Relaxed structures from a DFT study of interstitial H in amorphous InGaZnO4 (cooled at 270 K/ps)

They can include metastable forms and reference structures, such as a clean host or a free molecule. Learned potentials proposed many of the starting structures, and made any amorphous part.

A periodic cell (Ga24HIn24O96Zn24, charge +1), relaxed in r2SCAN:
169
Lattice="13.0612 0 0 0 13.0612 0 0 0 13.0612" pbc="T T T"
In 2.238 12.263 0.004
Ga 1.286 2.605 0.236
O 2.134 4.311 0.203
O 9.454 6.005 0.244
O 10.677 13.043 0.353
O 12.588 1.863 0.537
Ga 6.497 3.974 0.529
In 7.533 7.043 0.483
O 10.736 10.055 0.496
Ga 11.714 11.564 0.642
O 3.53 10.812 0.657
O 8.474 8.9 0.789
In 11.385 6.031 0.992
O 5.708 8.464 1.122
O 7.762 12.161 1.179
In 6.919 10.243 1.536
H 0.797 10.298 1.455
O 5.128 4.059 1.742
O 7.857 3.867 1.787
O 11.72 7.851 1.811
In 5.741 0.106 1.919
Ga 11.54 1.019 1.881
O 2.123 12.667 2.049
O 1.707 2.697 2.129
In 3.136 4.436 2.192
O 11.381 4.379 2.164
In 9.96 9.1 2.26
O 0.934 10.045 2.395
O 12.101 12.255 2.367
O 9.85 1.568 2.544
Zn 9.605 3.601 2.505
O 3.36 8.4 2.537
Zn 8.636 0.015 2.589
O 4.334 1.446 2.625
O 6.888 6.683 2.557
Ga 5.111 7.594 2.724
In 3.531 10.472 2.706
O 5.451 11.248 2.651
Ga 2.566 1.233 2.809
O 1.384 5.452 2.826
Zn 6.618 4.814 2.987
Ga 12.791 8.732 2.963
In 0.075 3.809 3.124
O 8.198 10.035 3.263
O 4.212 6.099 3.439
O 6.985 0.749 3.48
O 12.359 1.798 3.453
In 0.832 11.991 3.536
O 11.415 9.708 3.799
In 2.31 7.06 3.908
O 9.471 7.736 3.877
Zn 7.622 8.028 3.896
Zn 4.905 2.562 4.122
O 5.784 8.607 4.147
O 0.512 7.941 4.343
O 9.417 12.51 4.33
O 1.749 0.805 4.427
O 3.29 3.648 4.362
Zn 11.065 11.545 4.449
O 2.673 11.172 4.468
O 9.67 3.638 4.615
In 9.781 1.494 4.731
O 6.204 4.024 4.692
Ga 13.036 1.488 5.216
Ga 10.379 8.651 5.171
In 8.085 10.91 5.171
O 12.649 12.491 5.158
Ga 6.577 0.646 5.277
O 0.059 3.569 5.253
In 4.601 5.283 5.403
O 4.817 1.138 5.512
Zn 7.952 3.761 5.576
O 2.852 8.465 5.748
O 2.472 5.899 5.768
O 7.988 1.727 5.917
Zn 11.206 3.826 5.899
O 9.98 10.326 5.877
Ga 5.609 8.663 5.978
In 3.008 0.307 6.107
In 2.034 3.824 6.096
Zn 12.955 8.143 6.117
Ga 2.986 10.238 6.053
O 11.321 1.708 6.168
O 11.189 7.421 6.174
O 6.833 12.146 6.207
O 7.44 9.093 6.275
O 5.426 6.91 6.498
O 4.735 10.173 6.634
O 1.485 1.69 6.748
Zn 0.041 11.723 6.862
O 1.997 11.552 6.999
O 4.12 4.101 7.127
Ga 2.49 7.223 7.067
O 12.426 9.892 7.134
O 7.729 4.494 7.333
O 10.696 4.655 7.56
O 0.789 7.472 7.68
Zn 10.591 10.88 7.701
Zn 5.634 11.567 7.657
Zn 5.971 3.917 7.826
Zn 10.781 6.658 7.845
Zn 7.961 1.357 7.884
Ga 8.074 8.74 7.999
O 4.031 12.884 8.021
O 1.382 4.133 8.145
O 6.225 2.046 8.226
O 11.863 12.357 8.2
In 10.963 1.225 8.279
O 9.184 13.003 8.325
O 9.021 7.228 8.38
Ga 9.099 4.336 8.533
O 3.492 6.802 8.535
Zn 5.511 6.798 8.455
Ga 1.238 2.171 8.574
O 9.091 10.123 8.639
Zn 12.495 4.483 8.729
Ga 4.677 1.388 8.802
O 12.493 2.552 8.776
In 0.427 9.245 8.757
O 9.312 2.523 8.928
O 6.472 8.432 8.965
O 2.518 9.509 9.002
In 3.25 4.678 9.088
In 2.449 11.664 9.151
O 3.171 2.469 9.31
O 5.422 5.046 9.409
O 1.387 0.516 9.517
O 11.752 6.085 9.489
O 6.277 11.52 9.469
In 8.333 11.743 9.74
Zn 12.688 12.714 10.024
O 0.53 11.003 10.144
O 8.6 5.061 10.237
Zn 8.949 7.056 10.288
In 2.807 7.768 10.302
O 5.004 0.947 10.568
O 2.146 5.746 10.626
O 11.372 0.878 10.687
O 0.056 8.461 10.652
Zn 2.857 1.196 10.847
Zn 9.41 1.76 10.754
Zn 6.636 4.83 10.835
Ga 6.267 8.76 10.783
Ga 11.957 7.089 10.98
O 3.14 12.016 11.106
O 8.032 0.488 11.229
O 4.698 7.859 11.198
O 10.393 7.963 11.332
In 5.21 11.922 11.268
O 7.804 8.058 11.508
O 9.03 10.937 11.52
O 0.412 3.252 11.58
Ga 0.772 9.877 11.635
Ga 6.425 1.347 11.719
Ga 11.915 2.228 11.869
O 10.258 3.014 11.944
Ga 1.099 4.998 11.913
O 6.759 3.079 11.987
Zn 9.393 4.648 12.013
O 2.238 8.863 12.039
O 5.892 10.146 12.014
Ga 9.451 9.303 12.217
O 12.647 6.03 12.355
O 2.291 1.218 12.638
O 6.533 5.549 12.613
Zn 8.957 12.468 12.726
O 5.595 0.221 12.922
In 4.154 9.04 12.889
O 0.367 11.11 12.975

A periodic cell (Ga24HIn24O96Zn24, charge +1), relaxed in HSE06:
169
Lattice="13.0612 0 0 0 13.0612 0 0 0 13.0612" pbc="T T T"
In 2.23 12.265 0.003
Ga 1.283 2.608 0.237
O 2.125 4.315 0.21
O 9.462 5.996 0.246
O 10.678 13.028 0.37
O 12.583 1.871 0.544
Ga 6.493 3.981 0.535
In 7.547 7.041 0.482
O 10.721 10.057 0.513
O 3.472 10.788 0.665
Ga 11.717 11.555 0.653
O 8.467 8.896 0.805
In 11.385 6.03 0.986
O 5.688 8.505 1.132
O 7.763 12.134 1.2
H 0.791 10.289 1.452
In 6.929 10.234 1.604
O 5.111 4.073 1.728
O 7.848 3.871 1.794
O 11.716 7.841 1.813
In 5.73 0.099 1.916
Ga 11.546 1.013 1.884
O 2.101 12.689 2.035
O 1.716 2.704 2.126
In 3.133 4.438 2.192
O 11.391 4.397 2.174
In 9.962 9.08 2.26
O 0.913 10.043 2.39
O 12.107 12.251 2.373
Zn 9.606 3.6 2.516
O 6.875 6.691 2.534
Zn 8.632 0.02 2.598
O 4.334 1.44 2.625
O 9.864 1.564 2.565
O 3.351 8.391 2.572
O 5.425 11.249 2.631
Ga 5.103 7.601 2.724
In 3.527 10.448 2.699
Ga 2.566 1.236 2.807
O 1.396 5.441 2.836
Zn 6.59 4.819 2.978
Ga 12.787 8.724 2.96
In 0.08 3.811 3.118
O 8.214 10.022 3.291
O 12.388 1.8 3.437
O 4.213 6.103 3.445
O 6.972 0.733 3.47
In 0.847 11.994 3.527
O 11.407 9.696 3.788
In 2.304 7.051 3.915
O 9.477 7.725 3.874
Zn 7.627 8.002 3.889
Zn 4.888 2.557 4.138
O 5.797 8.6 4.145
O 0.503 7.923 4.333
O 9.423 12.51 4.34
O 1.766 0.797 4.43
O 3.285 3.655 4.371
O 2.663 11.149 4.44
Zn 11.078 11.547 4.422
O 9.662 3.623 4.624
In 9.772 1.488 4.741
O 6.192 4.037 4.692
O 12.665 12.486 5.144
Ga 13.042 1.488 5.196
O 0.064 3.568 5.24
Ga 10.385 8.645 5.158
In 8.115 10.902 5.189
Ga 6.578 0.627 5.265
In 4.593 5.288 5.4
O 4.819 1.116 5.507
Zn 7.937 3.754 5.577
O 2.471 5.907 5.769
O 2.813 8.479 5.761
O 7.98 1.713 5.91
Zn 11.204 3.823 5.895
O 9.998 10.315 5.873
Ga 5.624 8.669 5.971
Ga 2.991 10.247 6.035
In 3.009 0.329 6.123
In 2.027 3.84 6.091
Zn 12.966 8.141 6.12
O 11.324 1.702 6.151
O 11.195 7.441 6.182
O 6.841 12.129 6.184
O 7.446 9.094 6.286
O 5.408 6.922 6.487
O 4.735 10.17 6.618
O 1.498 1.707 6.735
Zn 0.053 11.727 6.856
O 2.019 11.564 6.991
O 4.116 4.122 7.121
Ga 2.492 7.227 7.07
O 12.453 9.896 7.159
O 7.729 4.481 7.338
O 10.696 4.66 7.56
Zn 5.635 11.573 7.642
O 0.798 7.477 7.687
Zn 10.623 10.843 7.704
Zn 5.964 3.913 7.836
Zn 10.776 6.66 7.844
Zn 7.965 1.377 7.888
Ga 8.075 8.747 8.01
O 4.03 12.892 8.028
O 1.389 4.131 8.138
O 6.216 2.044 8.227
O 11.862 12.367 8.185
In 10.97 1.226 8.264
Zn 5.501 6.798 8.441
O 9.027 7.246 8.393
O 9.185 13.033 8.369
Ga 9.101 4.338 8.533
O 3.484 6.801 8.538
Ga 1.244 2.174 8.558
O 9.088 10.139 8.629
Zn 12.492 4.482 8.731
Ga 4.679 1.387 8.818
O 12.5 2.545 8.753
In 0.455 9.238 8.764
O 9.333 2.532 8.919
O 6.475 8.424 8.971
O 2.528 9.511 9.027
In 3.247 4.679 9.081
In 2.452 11.664 9.151
O 3.176 2.475 9.308
O 5.411 5.048 9.408
O 1.401 0.519 9.493
O 11.753 6.09 9.498
O 6.296 11.576 9.451
In 8.342 11.744 9.743
Zn 12.699 12.725 10
O 0.549 11.011 10.135
O 8.593 5.062 10.233
Zn 8.949 7.057 10.299
In 2.827 7.753 10.309
O 5.008 0.96 10.583
O 2.151 5.739 10.627
O 11.394 0.888 10.692
Zn 9.437 1.74 10.739
O 0.021 8.493 10.652
Zn 2.85 1.194 10.842
Zn 6.62 4.822 10.84
Ga 6.256 8.73 10.784
Ga 11.954 7.101 10.983
O 3.145 12.029 11.103
O 4.697 7.824 11.219
In 5.211 11.939 11.237
O 8.04 0.497 11.25
O 10.386 7.96 11.353
O 7.796 8.061 11.521
O 9.024 10.93 11.517
O 0.4 3.268 11.598
Ga 0.782 9.883 11.624
Ga 6.434 1.343 11.734
Ga 11.913 2.236 11.881
O 10.256 3.01 11.941
Ga 1.102 5.007 11.921
O 5.833 10.143 11.941
O 6.727 3.077 12.002
Zn 9.384 4.639 12.008
O 2.243 8.86 12.016
Ga 9.446 9.304 12.228
O 12.651 6.046 12.358
O 2.263 1.212 12.626
O 6.556 5.55 12.619
Zn 8.95 12.45 12.739
O 5.613 0.199 12.921
In 4.158 9.062 12.865
O 0.364 11.108 12.965

A periodic cell (Ga24HIn24O96Zn24, net moment 1 μB), relaxed in r2SCAN:
169
Lattice="13.0612 0 0 0 13.0612 0 0 0 13.0612" pbc="T T T"
In 2.189 12.227 0.044
Ga 1.286 2.59 0.246
O 2.17 4.282 0.196
O 9.528 6.037 0.31
O 10.671 13.043 0.379
Ga 6.533 3.952 0.531
In 7.578 7.036 0.529
O 10.728 10.086 0.51
O 12.573 1.879 0.567
O 3.562 10.832 0.648
Ga 11.749 11.571 0.663
O 8.501 8.896 0.84
In 11.462 6.103 1.079
O 5.745 8.42 1.136
O 7.745 12.132 1.22
In 6.914 10.212 1.609
O 5.154 4.067 1.729
O 7.882 3.853 1.798
O 11.839 7.952 1.812
Ga 11.517 1.017 1.899
In 5.691 0.036 1.952
O 1.701 2.686 2.136
O 2.155 12.653 2.086
In 3.162 4.406 2.191
O 11.401 4.416 2.205
In 10.027 9.111 2.281
O 12.093 12.273 2.39
Zn 9.632 3.619 2.526
O 3.39 8.377 2.52
Zn 8.611 0.019 2.618
O 4.338 1.452 2.632
O 9.824 1.576 2.558
O 6.924 6.66 2.59
Ga 5.133 7.586 2.749
O 1.13 10.113 2.719
In 3.371 10.481 2.713
O 5.382 11.178 2.666
Ga 2.569 1.228 2.818
O 1.412 5.418 2.802
Zn 6.629 4.793 2.995
Ga 12.929 8.846 2.991
In 0.086 3.798 3.147
O 8.224 10.018 3.306
O 4.231 6.084 3.447
O 6.949 0.7 3.504
O 12.306 1.812 3.49
In 0.818 11.984 3.57
O 11.454 9.724 3.83
In 2.31 7.039 3.891
O 9.525 7.728 3.888
Zn 7.67 8.004 3.917
Zn 4.921 2.535 4.149
O 5.831 8.569 4.176
O 0.395 7.693 4.294
O 1.713 0.828 4.419
O 3.309 3.631 4.362
O 9.419 12.517 4.355
Zn 11.071 11.553 4.472
O 9.682 3.644 4.642
O 2.905 11.373 4.619
In 9.807 1.498 4.744
O 6.22 4.007 4.704
Ga 13.04 1.482 5.242
Ga 10.414 8.658 5.185
In 8.093 10.899 5.205
O 12.645 12.511 5.207
Ga 6.576 0.625 5.308
O 0.082 3.557 5.276
In 4.616 5.271 5.408
H 0.743 9.712 5.483
O 4.825 1.14 5.551
Zn 7.962 3.748 5.6
O 2.915 8.444 5.695
O 2.496 5.876 5.764
O 7.996 1.711 5.93
Zn 11.226 3.826 5.927
O 9.986 10.328 5.903
In 3.02 0.201 6.039
Ga 5.627 8.635 6.001
In 2.066 3.788 6.106
Zn 12.995 8.325 6.051
Ga 3.014 10.222 6.078
O 11.321 1.725 6.205
O 11.273 7.479 6.209
O 6.827 12.123 6.24
O 7.455 9.07 6.308
O 5.452 6.879 6.519
O 4.742 10.097 6.734
O 1.525 1.653 6.756
Zn 0.027 11.706 6.905
Ga 2.505 7.216 7.044
O 4.142 4.088 7.137
O 1.97 11.484 7.065
O 12.326 9.912 7.274
O 7.743 4.478 7.361
O 10.719 4.676 7.581
O 0.801 7.524 7.601
Zn 5.628 11.536 7.696
Zn 5.982 3.893 7.849
Zn 10.547 10.921 7.751
Zn 7.971 1.354 7.901
Zn 10.85 6.688 7.858
Ga 8.082 8.724 8.033
O 4.027 12.852 8.013
O 1.404 4.122 8.146
O 11.855 12.381 8.232
In 10.972 1.237 8.319
O 6.229 2.024 8.262
O 9.072 7.232 8.4
O 9.182 12.996 8.364
O 3.485 6.787 8.535
Zn 5.506 6.781 8.473
Ga 1.26 2.143 8.574
Ga 9.127 4.35 8.554
Zn 12.527 4.482 8.747
O 9.054 10.135 8.672
Ga 4.669 1.351 8.804
O 12.518 2.555 8.784
In 0.45 9.214 8.786
O 9.319 2.529 8.949
O 6.494 8.384 9.015
O 2.541 9.473 9.041
In 3.259 4.662 9.097
In 2.451 11.643 9.17
O 3.177 2.449 9.323
O 5.431 5.03 9.43
O 1.385 0.505 9.541
O 11.803 6.093 9.51
O 6.254 11.511 9.515
In 8.303 11.749 9.784
O 0.537 10.978 10.121
Zn 12.693 12.697 10.06
O 8.636 5.067 10.264
Zn 8.97 7.065 10.309
In 2.828 7.756 10.332
O 4.99 0.913 10.58
O 2.152 5.734 10.637
O 11.375 0.887 10.705
O 0.077 8.448 10.688
Zn 9.399 1.768 10.784
Zn 6.669 4.808 10.837
Ga 6.27 8.722 10.832
Zn 2.854 1.159 10.87
Ga 11.974 7.085 11.019
O 3.116 12.008 11.126
O 8.034 0.484 11.261
O 4.705 7.814 11.256
In 5.174 11.886 11.324
O 10.412 7.973 11.353
O 7.828 8.052 11.547
O 0.405 3.252 11.604
O 9.014 10.931 11.551
Ga 6.407 1.318 11.731
Ga 0.777 9.885 11.656
Ga 11.906 2.232 11.897
Ga 1.113 4.989 11.934
O 10.253 3.031 11.958
O 6.734 3.054 11.985
O 5.885 10.113 12.039
Zn 9.44 4.693 12.067
O 2.249 8.87 12.061
Ga 9.455 9.303 12.252
O 12.667 6.024 12.392
O 6.646 5.523 12.618
O 2.274 1.191 12.66
O 0.313 11.222 12.85
Zn 8.955 12.444 12.774
O 5.591 0.201 12.948
In 4.15 9.018 12.953

A periodic cell (Ga24HIn24O96Zn24, net moment 1 μB), relaxed in HSE06:
169
Lattice="13.0612 0 0 0 13.0612 0 0 0 13.0612" pbc="T T T"
In 2.193 12.219 0.027
Ga 1.297 2.589 0.216
O 2.209 4.264 0.155
O 9.568 6.05 0.311
O 10.688 13.044 0.382
Ga 6.573 3.936 0.516
In 7.614 7.04 0.523
O 10.733 10.099 0.523
O 12.579 1.893 0.561
Ga 11.764 11.574 0.65
O 3.539 10.819 0.663
O 8.529 8.894 0.857
In 11.494 6.12 1.065
O 5.783 8.446 1.133
O 7.752 12.125 1.238
O 5.184 4.082 1.694
In 6.955 10.208 1.669
O 7.912 3.845 1.787
O 11.847 7.969 1.814
In 5.687 0.025 1.925
Ga 11.54 1.027 1.892
O 1.723 2.687 2.1
In 3.2 4.383 2.135
O 2.147 12.654 2.063
O 11.442 4.46 2.218
In 10.06 9.094 2.28
O 12.105 12.272 2.39
Zn 9.67 3.64 2.524
O 3.44 8.393 2.521
Zn 8.599 0.085 2.602
O 4.343 1.451 2.591
O 9.861 1.597 2.562
O 6.981 6.671 2.578
O 1.488 5.395 2.749
Ga 5.189 7.604 2.739
In 3.391 10.489 2.722
O 5.394 11.181 2.658
Ga 2.577 1.227 2.78
O 1.16 10.093 2.83
Zn 6.651 4.797 2.965
Ga 12.939 8.84 3.011
In 0.129 3.81 3.117
O 8.286 9.991 3.329
O 4.29 6.101 3.425
O 6.929 0.726 3.473
O 12.348 1.829 3.475
In 0.843 12.002 3.558
In 2.366 7.03 3.808
O 11.489 9.746 3.847
Zn 7.739 7.966 3.919
O 9.609 7.735 3.967
Zn 4.928 2.534 4.12
O 0.401 7.55 4.164
O 5.899 8.573 4.163
O 3.335 3.657 4.342
O 9.415 12.546 4.329
O 1.733 0.842 4.388
Zn 11.091 11.626 4.367
O 9.689 3.65 4.64
O 2.932 11.413 4.625
In 9.82 1.514 4.739
O 6.236 4.022 4.679
Ga 0.007 1.505 5.221
O 0.102 3.616 5.247
Ga 10.456 8.776 5.185
In 8.128 10.917 5.195
O 12.667 12.511 5.186
Ga 6.582 0.625 5.278
In 4.632 5.271 5.367
O 4.837 1.145 5.524
Zn 7.961 3.743 5.588
O 2.486 5.922 5.73
O 2.739 8.508 5.671
O 8.01 1.698 5.911
Zn 11.237 3.822 5.911
Zn 0.046 7.361 5.944
O 10.026 10.427 5.927
In 3.028 0.217 6
Ga 5.684 8.658 5.978
In 2.094 3.812 6.074
Ga 3.019 10.245 6.064
O 11.343 1.746 6.184
O 6.835 12.12 6.2
O 7.49 9.088 6.317
O 11.321 7.802 6.437
O 5.362 6.927 6.494
O 1.522 1.668 6.711
O 4.742 10.077 6.705
Zn 13.052 11.748 6.904
Ga 2.634 7.255 7.03
O 4.153 4.125 7.099
H 11.831 9.191 7.054
O 1.902 11.409 7.064
O 7.74 4.463 7.355
O 12.201 9.982 7.518
O 10.709 4.715 7.554
O 0.877 7.433 7.612
Zn 5.62 11.543 7.655
Zn 5.978 3.847 7.838
Zn 10.359 11.212 7.786
Zn 7.991 1.324 7.874
Zn 10.761 6.689 7.915
O 3.991 12.84 7.965
O 1.437 4.14 8.101
Ga 8.057 8.764 8.065
O 6.23 1.976 8.239
O 11.87 12.481 8.21
In 11.012 1.312 8.32
Zn 5.53 6.761 8.448
O 9.016 7.257 8.421
O 9.214 12.963 8.383
Ga 1.284 2.154 8.533
Ga 9.122 4.336 8.542
O 3.52 6.787 8.549
Zn 12.582 4.529 8.747
O 8.995 10.18 8.695
Ga 4.662 1.32 8.783
O 12.555 2.607 8.767
In 0.53 9.144 8.763
O 9.33 2.514 8.923
O 6.471 8.381 9.025
O 2.573 9.434 9.047
In 3.274 4.661 9.073
In 2.44 11.629 9.146
O 3.185 2.452 9.274
O 5.444 5.008 9.407
O 1.398 0.516 9.501
O 11.819 6.121 9.504
O 6.227 11.587 9.482
In 8.249 11.761 9.834
Zn 12.716 12.709 10.037
O 0.554 10.969 10.077
O 8.652 5.057 10.247
Zn 8.961 7.059 10.334
In 2.872 7.728 10.36
O 4.963 0.916 10.568
O 2.164 5.722 10.614
O 11.398 0.921 10.687
O 0.085 8.457 10.667
Zn 2.843 1.155 10.841
Zn 9.418 1.755 10.781
Zn 6.67 4.776 10.823
Ga 6.251 8.673 10.845
Ga 11.985 7.106 11.021
O 3.094 11.992 11.104
O 8.034 0.488 11.257
O 4.716 7.745 11.318
In 5.14 11.881 11.288
O 10.416 7.98 11.354
O 0.393 3.276 11.613
O 7.827 8.058 11.563
Ga 0.804 9.894 11.617
O 9.007 10.932 11.566
Ga 6.391 1.299 11.714
Ga 11.903 2.253 11.901
Ga 1.134 4.998 11.928
O 6.704 3.031 11.976
O 10.245 3.033 11.958
O 2.271 8.879 12.043
O 5.824 10.099 11.962
Zn 9.421 4.694 12.078
Ga 9.471 9.312 12.262
O 12.698 6.051 12.388
O 2.256 1.175 12.63
O 6.759 5.494 12.602
O 0.322 11.213 12.832
Zn 8.961 12.436 12.793
O 5.6 0.163 12.922
In 4.164 9.027 12.961

A periodic cell (Ga24HIn24O96Zn24, charge -1), relaxed in r2SCAN:
169
Lattice="13.0612 0 0 0 13.0612 0 0 0 13.0612" pbc="T T T"
In 2.179 12.232 0.045
Ga 1.277 2.596 0.241
O 2.182 4.278 0.176
O 9.543 6.041 0.301
O 10.678 13.031 0.384
Ga 6.563 3.94 0.525
In 7.596 7.035 0.537
O 10.737 10.076 0.531
O 12.561 1.89 0.57
O 3.56 10.841 0.646
Ga 11.759 11.56 0.677
O 8.519 8.894 0.851
In 11.472 6.101 1.071
O 5.784 8.403 1.11
O 7.752 12.121 1.225
In 6.921 10.199 1.619
O 5.174 4.049 1.71
O 7.899 3.841 1.802
Ga 11.521 1.003 1.907
O 11.819 7.934 1.853
In 5.687 0.021 1.958
O 1.704 2.682 2.127
O 2.12 12.664 2.079
In 3.179 4.38 2.173
O 11.408 4.414 2.201
In 10.023 9.107 2.316
O 3.412 8.357 2.406
O 12.101 12.267 2.397
Zn 9.648 3.599 2.528
O 4.328 1.437 2.628
O 9.823 1.552 2.569
O 6.949 6.655 2.601
Zn 8.611 13.043 2.643
Ga 5.158 7.574 2.716
O 1.123 10.11 2.664
In 3.364 10.465 2.708
O 5.378 11.162 2.662
Ga 2.556 1.219 2.825
O 1.43 5.398 2.768
Zn 6.64 4.79 2.989
Ga 12.951 8.829 3.002
In 0.096 3.795 3.144
O 8.226 10.03 3.315
O 4.254 6.067 3.414
O 6.945 0.681 3.514
O 12.309 1.813 3.487
In 0.828 11.955 3.591
In 2.348 7.01 3.847
O 9.5 7.739 3.934
O 11.479 9.713 3.863
Zn 7.643 8.013 4.002
Zn 4.922 2.516 4.146
O 5.806 8.58 4.138
O 3.321 3.622 4.347
O 0.487 7.713 4.284
O 1.709 0.834 4.431
O 9.409 12.501 4.386
Zn 11.056 11.533 4.522
O 9.683 3.632 4.639
O 2.86 11.367 4.583
O 6.225 3.988 4.689
In 9.801 1.484 4.754
Ga 13.041 1.473 5.239
Ga 10.452 8.645 5.208
In 8.05 10.863 5.237
O 12.636 12.498 5.215
Ga 6.571 0.609 5.322
O 0.08 3.559 5.27
In 4.626 5.261 5.394
O 4.821 1.132 5.551
Zn 7.961 3.742 5.592
O 3.266 8.311 5.618
O 2.492 5.836 5.741
H 1.18 9.689 5.845
O 7.988 1.708 5.937
Zn 11.232 3.825 5.921
Ga 5.367 8.637 5.939
O 9.949 10.291 5.921
Ga 2.775 10.151 6.029
In 3.02 0.187 6.059
In 2.072 3.77 6.104
Zn 0.014 8.313 6.06
O 11.321 1.726 6.203
O 11.338 7.458 6.193
O 7.288 9.095 6.299
O 6.814 12.122 6.271
O 5.52 6.846 6.485
O 4.568 10.166 6.702
O 1.531 1.686 6.763
Zn 0.004 11.687 6.93
Ga 2.583 7.198 6.991
O 4.146 4.083 7.132
O 1.944 11.645 7.094
O 7.748 4.486 7.347
O 12.271 9.908 7.323
O 10.713 4.696 7.563
O 0.904 7.524 7.602
Zn 5.553 11.502 7.684
Zn 5.987 3.908 7.838
Zn 10.826 6.712 7.837
Zn 10.551 10.852 7.793
Zn 7.96 1.362 7.912
Ga 7.995 8.743 7.984
O 4.04 12.896 8.044
O 1.404 4.135 8.154
O 11.824 12.392 8.246
In 10.963 1.242 8.321
O 6.238 2.055 8.293
Zn 5.543 6.765 8.432
O 9.045 7.278 8.354
O 9.159 13.024 8.409
Ga 9.129 4.361 8.542
O 3.527 6.792 8.518
Ga 1.247 2.167 8.58
O 8.982 10.144 8.645
Zn 12.525 4.509 8.728
Ga 4.677 1.379 8.829
O 12.5 2.581 8.772
In 0.476 9.224 8.759
O 9.32 2.55 8.952
O 6.468 8.371 9.042
O 2.555 9.508 9.044
In 3.266 4.676 9.092
In 2.452 11.689 9.159
O 3.187 2.479 9.345
O 5.443 5.03 9.428
O 11.794 6.12 9.489
O 6.219 11.509 9.509
O 1.369 0.555 9.571
In 8.267 11.744 9.784
O 0.545 11.001 10.107
Zn 12.685 12.709 10.056
O 8.642 5.103 10.24
Zn 8.955 7.115 10.266
In 2.849 7.777 10.305
O 4.99 0.923 10.601
O 2.157 5.755 10.627
O 11.369 0.904 10.712
O 0.071 8.47 10.664
Zn 9.395 1.762 10.779
Zn 6.679 4.81 10.831
Zn 2.849 1.181 10.877
Ga 6.252 8.707 10.859
Ga 11.975 7.106 11.002
O 3.1 12.029 11.128
O 8.035 0.478 11.275
O 4.693 7.793 11.294
O 10.408 7.986 11.336
In 5.153 11.88 11.326
O 9.021 10.927 11.546
O 0.39 3.271 11.61
O 7.827 8.052 11.555
Ga 0.785 9.903 11.629
Ga 6.411 1.309 11.743
Ga 11.892 2.248 11.901
Ga 1.121 5.003 11.924
O 6.752 3.046 11.978
O 10.236 3.044 11.955
Zn 9.438 4.718 12.037
O 2.245 8.88 12.044
O 5.862 10.109 12.044
Ga 9.465 9.306 12.265
O 12.674 6.045 12.378
O 6.686 5.511 12.616
O 2.27 1.2 12.666
O 0.307 11.229 12.832
Zn 8.962 12.436 12.778
O 5.595 0.191 12.957
In 4.124 8.995 12.993
